Relaxed surfaces of LuTe3CuZn (R3m)

Miller indices refer to the conventional cell with roughly a = 4.3 Å, c = 31.0 Å. A slab's termination, or an adsorbate's site, needn't be the most stable one. Unless it was free, the lattice is the bulk crystal's, which may come from another functional.

A (1 0 -1 10) slab (5 Cu, 5 Lu, 15 Te and 5 Zn atoms), relaxed in r2SCAN+rVV10 with the first 8 atoms held:
30
Lattice="4.279 0 0 0 16.1013 0 0 0 25.8274" pbc="T T F"
Te 2.14 13.132 11.076
Te 0 3.997 12.374
Cu 2.14 5.445 12.567
Lu 2.14 1.885 12.973
Te 0 9.929 12.982
Zn 2.14 11.409 13.138
Te 0 15.975 13.453
Te 2.14 6.84 14.751
Te 0 14.272 7.491
Te 0 4.158 7.974
Te 0 10.146 8.443
Lu 2.14 12.11 8.394
Cu 2.14 15.2 8.501
Zn 2.14 5.288 8.811
Te 2.14 1.183 9.962
Cu 0 2.711 10.068
Te 2.14 7.12 10.631
Lu 0 15.18 10.608
Zn 0 8.638 10.654
Cu 0 8.488 15.13
Lu 0 4.759 15.428
Te 2.14 12.73 15.368
Zn 0 14.203 15.583
Te 2.14 2.725 15.834
Cu 2.14 10.512 16.563
Zn 2.14 0.571 17.245
Te 0 9.569 17.508
Lu 2.14 7.409 17.568
Te 0 15.451 17.901
Te 0 5.492 18.287

A (11-20) slab (5 Cu, 5 Lu, 15 Te and 5 Zn atoms), relaxed in r2SCAN+rVV10:
30
Lattice="7.4115 0 0 2.4705 10.328 0 0 0 23.7981" pbc="T T F"
Te 4.888 5.268 7.37
Te 7.57 8.75 7.397
Te 2.419 1.595 7.465
Lu 2.562 10.257 8.027
Zn 7.12 6.277 8.142
Cu 4.456 2.935 8.203
Cu 1.344 2.48 9.623
Lu 6.243 10.314 9.637
Zn 3.813 5.808 9.663
Te 6.199 1.862 9.764
Te 1.308 5.064 9.751
Te 3.829 8.546 9.886
Te 2.495 1.745 11.899
Cu 4.931 2.581 11.899
Te 5.013 5.129 11.899
Zn 7.519 5.955 11.899
Te 7.445 8.657 11.899
Lu 2.494 10.313 11.899
Te 3.829 8.546 13.912
Te 6.199 1.862 14.034
Te 1.308 5.064 14.047
Zn 3.813 5.808 14.135
Cu 1.344 2.48 14.175
Lu 6.243 10.314 14.161
Cu 4.456 2.935 15.595
Zn 7.12 6.277 15.656
Lu 2.562 10.257 15.771
Te 2.419 1.595 16.333
Te 4.888 5.268 16.428
Te 7.57 8.75 16.401

A (1 0 -1 10) slab (5 Cu, 5 Lu, 15 Te and 5 Zn atoms), relaxed in r2SCAN+rVV10 with the first 12 atoms held:
30
Lattice="4.279 0 0 0 16.1013 0 0 0 27.5967" pbc="T T F"
Te 0 9.682 11.766
Cu 2.14 11.131 11.959
Lu 2.14 7.571 12.366
Te 0 15.615 12.374
Zn 2.14 0.993 12.53
Te 0 5.56 12.846
Te 2.14 12.525 14.143
Cu 0 13.974 14.336
Lu 0 10.414 14.743
Te 2.14 2.357 14.751
Zn 0 3.836 14.907
Te 2.14 8.403 15.223
Te 0 9.546 7.429
Zn 2.14 10.655 8.187
Te 2.14 6.619 9.464
Cu 0 8.157 9.602
Te 2.14 12.679 9.844
Lu 0 4.543 10.179
Te 2.14 2.543 10.322
Zn 0 13.85 10.576
Zn 2.14 6.212 16.54
Te 0 15.401 16.458
Cu 2.14 0.968 16.919
Lu 2.14 13.126 17.209
Te 0 5.021 17.301
Te 0 11.145 17.58
Cu 0 2.487 17.979
Te 2.14 1.984 19.314
Lu 0 15.837 19.295
Te 2.14 13.97 20.042

A (0001) slab (2 Cu, 2 Lu, 6 Te and 2 Zn atoms), relaxed in r2SCAN+rVV10 with the first 6 atoms held:
12
Lattice="4.279 0 0 -2.1395 3.7057 0 0 0 33.3379" pbc="T T F"
Lu 2.14 1.235 12.795
Te 0 0 14.609
Cu 0 2.47 15.39
Te 0 2.47 17.948
Zn 2.14 1.235 18.777
Te 2.14 1.235 21.464
Te 0 0 7.523
Zn 0 2.47 8.388
Te 0 2.47 11.164
Lu 0 0 23.082
Cu 2.14 1.235 24.543
Te 0 2.47 25.184

A (10-17) slab (5 Cu, 5 Lu, 15 Te and 5 Zn atoms), relaxed in r2SCAN+rVV10 with the first 12 atoms held:
30
Lattice="4.279 0 0 -2.1395 13.4697 0 0 0 28.2477" pbc="T T F"
Te 0 10.894 11.658
Lu 2.14 8.711 11.875
Te 0 6.646 11.993
Cu 2.14 12.286 12.104
Te 2.14 3.157 13.303
Zn 0 4.586 13.718
Te 2.14 13.273 14.499
Lu 0 11.09 14.716
Te 2.14 9.025 14.834
Cu 2.14 1.195 14.945
Te 0 5.536 16.144
Zn 2.14 6.965 16.559
Te 0 11.745 7.45
Zn 2.14 12.73 8.433
Te 2.14 4.228 8.871
Te 2.14 8.387 8.857
Lu 0 6.212 9.164
Cu 0 9.877 9.194
Te 0 0.825 10.508
Zn 2.14 2.34 10.722
Te 2.14 2.273 17.281
Lu 0 0.047 17.553
Te 0 11.429 17.705
Cu 0 3.835 18.049
Zn 0 9.036 18.591
Te 2.14 7.742 19.14
Cu 2.14 5.15 19.385
Lu 2.14 2.192 20.164
Te 0 0.21 20.525
Te 0 4.381 20.588
